Relaxed structures: FeSn

In FeSn, the spins of the Fe atoms were started parallel, alternating in sign from one plane of Fe to the next, or absent. The atoms, the lattice and the sizes of the moments relaxed in each state.

FeSn (C2/m), spins ferromagnetic, relaxed in PBEsol (VASP):
{"group": "C2/m", "cell": {"a": 12.798, "b": 4.145, "c": 5.151, "beta": 103.94}, "sites": [["Fe", "2a", 0, 0, 0], ["Fe", "2c", 0, 0, 0.5], ["Fe", "4i", 0.2102, 0, 0.3731], ["Sn", "4i", 0.0754, 0.5, 0.3018], ["Sn", "4i", 0.1784, 0, 0.8437]]}

FeSn (C2/m), spins alternating (010) planes, relaxed in PBEsol (VASP):
{"group": "C2/m", "cell": {"a": 12.406, "b": 4.284, "c": 5.166, "beta": 101.35}, "sites": [["Fe", "2a", 0, 0, 0], ["Fe", "2c", 0, 0, 0.5], ["Fe", "4i", 0.1866, 0, 0.3276], ["Sn", "4i", 0.0703, 0.5, 0.2894], ["Sn", "4i", 0.1888, 0, 0.8225]]}

FeSn (C2/m), no spin, relaxed in PBEsol (VASP):
{"group": "C2/m", "cell": {"a": 12.419, "b": 4.091, "c": 5.157, "beta": 103.32}, "sites": [["Fe", "2a", 0, 0, 0], ["Fe", "2c", 0, 0, 0.5], ["Fe", "4i", 0.2112, 0, 0.3618], ["Sn", "4i", 0.0754, 0.5, 0.2986], ["Sn", "4i", 0.1797, 0, 0.8379]]}
